Relaxed surfaces of Ir6Pt2B8Br2I (P-1)

Miller indices refer to the conventional cell with roughly a = 7.7 Å, b = 7.8 Å, c = 12.4 Å, alpha = 99.4°, beta = 88.5°, gamma = 90.0°. A slab's termination, or an adsorbate's site, needn't be the most stable one. Unless it was free, the lattice is the bulk crystal's, which may come from another functional.

A (001) slab (16 B, 4 Br, 2 I, 12 Ir and 4 Pt atoms), relaxed in r2SCAN:
38
Lattice="7.7231 0 0 0.0009 7.8244 0 0 0 23.6407" pbc="T T F"
I 1.159 3.885 7.154
Br 1.325 7.8 7.382
Br 5.182 7.751 7.389
B 1.388 3.854 9.312
B 1.209 7.766 9.329
B 5.28 7.764 9.335
B 5.133 3.852 9.736
Pt 3.243 7.765 10.248
Ir 1.302 1.897 10.268
Ir 5.178 1.882 10.341
Ir 3.223 3.853 10.329
Pt 7.125 3.853 10.299
Ir 1.303 5.809 10.267
Ir 5.179 5.824 10.341
Ir 7.105 7.765 10.355
B 7.133 1.834 11.249
B 3.21 1.912 11.171
B 3.21 5.795 11.172
B 7.133 5.871 11.249
B 1.339 1.963 12.392
B 1.339 5.751 12.392
B 5.262 1.885 12.47
B 5.262 5.826 12.469
Ir 3.294 1.915 13.3
Ir 1.368 3.857 13.286
Ir 3.294 5.798 13.299
Pt 1.348 7.769 13.342
Ir 5.25 7.768 13.312
Ir 7.17 1.9 13.373
Pt 5.229 3.856 13.393
Ir 7.17 5.813 13.374
B 3.34 7.769 13.905
B 3.193 3.857 14.306
B 7.264 3.855 14.312
B 7.084 7.767 14.329
Br 7.148 3.821 16.258
Br 3.29 3.87 16.251
I 7.314 7.736 16.487

A (001) slab with H added as an adsorbate (16 B, 4 Br, 1 H, 2 I, 12 Ir and 4 Pt atoms), relaxed in r2SCAN with the first 23 atoms held:
39
Lattice="7.7231 0 0 0.0009 7.8244 0 0 0 23.6407" pbc="T T F"
I 1.159 3.885 5.904
Br 1.325 7.8 6.132
Br 5.182 7.751 6.139
B 1.388 3.854 8.062
B 1.209 7.766 8.079
B 5.28 7.764 8.085
B 5.133 3.852 8.486
Ir 1.302 1.897 9.018
Pt 7.125 3.853 9.049
Ir 1.303 5.809 9.017
Pt 3.243 7.765 8.998
Ir 5.178 1.882 9.091
Ir 3.223 3.853 9.079
Ir 5.179 5.824 9.091
Ir 7.105 7.765 9.105
B 3.21 1.912 9.921
B 3.21 5.795 9.922
B 7.133 1.834 9.999
B 7.133 5.871 9.999
B 1.339 1.963 11.142
B 1.339 5.751 11.142
B 5.262 1.885 11.22
B 5.262 5.826 11.219
Ir 3.293 1.918 12.047
Ir 1.37 3.855 12.035
Ir 3.295 5.791 12.048
Pt 1.336 7.766 12.007
Ir 7.17 1.902 12.127
Pt 5.227 3.854 12.149
Ir 7.171 5.805 12.125
Ir 5.261 7.767 12.103
B 3.278 7.766 12.544
B 3.19 3.854 13.057
B 7.264 3.857 13.056
B 7.19 7.769 13.055
H 5.061 7.77 13.644
Br 3.285 3.847 15.008
Br 7.143 3.913 15.01
I 7.45 0.003 15.224

A (001) slab (16 B, 4 Br, 2 I, 12 Ir and 4 Pt atoms), relaxed in r2SCAN with the first 23 atoms held:
38
Lattice="7.7231 0 0 0.0009 7.8244 0 0 0 23.6407" pbc="T T F"
I 1.159 3.885 5.904
Br 1.325 7.8 6.132
Br 5.182 7.751 6.139
B 1.388 3.854 8.062
B 1.209 7.766 8.079
B 5.28 7.764 8.085
B 5.133 3.852 8.486
Ir 1.302 1.897 9.018
Pt 7.125 3.853 9.049
Ir 1.303 5.809 9.017
Pt 3.243 7.765 8.998
Ir 5.178 1.882 9.091
Ir 3.223 3.853 9.079
Ir 5.179 5.824 9.091
Ir 7.105 7.765 9.105
B 3.21 1.912 9.921
B 3.21 5.795 9.922
B 7.133 1.834 9.999
B 7.133 5.871 9.999
B 1.339 1.963 11.142
B 1.339 5.751 11.142
B 5.262 1.885 11.22
B 5.262 5.826 11.219
Ir 1.367 3.855 12.036
Ir 3.293 1.913 12.05
Ir 7.17 1.898 12.124
Pt 5.229 3.855 12.144
Ir 3.294 5.796 12.05
Ir 7.17 5.811 12.123
Pt 1.348 7.767 12.095
Ir 5.249 7.767 12.063
B 3.339 7.767 12.656
B 3.193 3.856 13.055
B 7.263 3.856 13.063
B 7.084 7.769 13.079
Br 3.291 3.858 15.001
Br 7.149 3.883 15.009
I 7.313 7.798 15.236

A (001) slab (16 B, 4 Br, 2 I, 12 Ir and 4 Pt atoms), relaxed in HSE06+D4 with the first 23 atoms held:
38
Lattice="7.7231 0 0 0.0009 7.8244 0 0 0 23.6407" pbc="T T F"
I 1.159 3.885 5.904
Br 1.325 7.8 6.132
Br 5.182 7.751 6.139
B 1.388 3.854 8.062
B 1.209 7.766 8.079
B 5.28 7.764 8.085
B 5.133 3.852 8.486
Ir 1.302 1.897 9.018
Pt 7.125 3.853 9.049
Ir 1.303 5.809 9.017
Pt 3.243 7.765 8.998
Ir 5.178 1.882 9.091
Ir 3.223 3.853 9.079
Ir 5.179 5.824 9.091
Ir 7.105 7.765 9.105
B 3.21 1.912 9.921
B 3.21 5.795 9.922
B 7.133 1.834 9.999
B 7.133 5.871 9.999
B 1.339 1.963 11.142
B 1.339 5.751 11.142
B 5.262 1.885 11.22
B 5.262 5.826 11.219
Ir 3.295 1.917 12.019
Ir 1.368 3.857 11.987
Ir 3.295 5.796 12.019
Pt 1.353 7.769 12.029
Ir 5.245 7.768 12.013
Ir 7.169 1.899 12.092
Pt 5.231 3.856 12.09
Ir 7.169 5.813 12.092
B 3.339 7.769 12.59
B 3.187 3.857 12.993
B 7.268 3.856 12.998
B 7.086 7.768 13.004
Br 7.148 3.829 14.93
Br 3.298 3.864 14.923
I 7.348 7.739 15.138
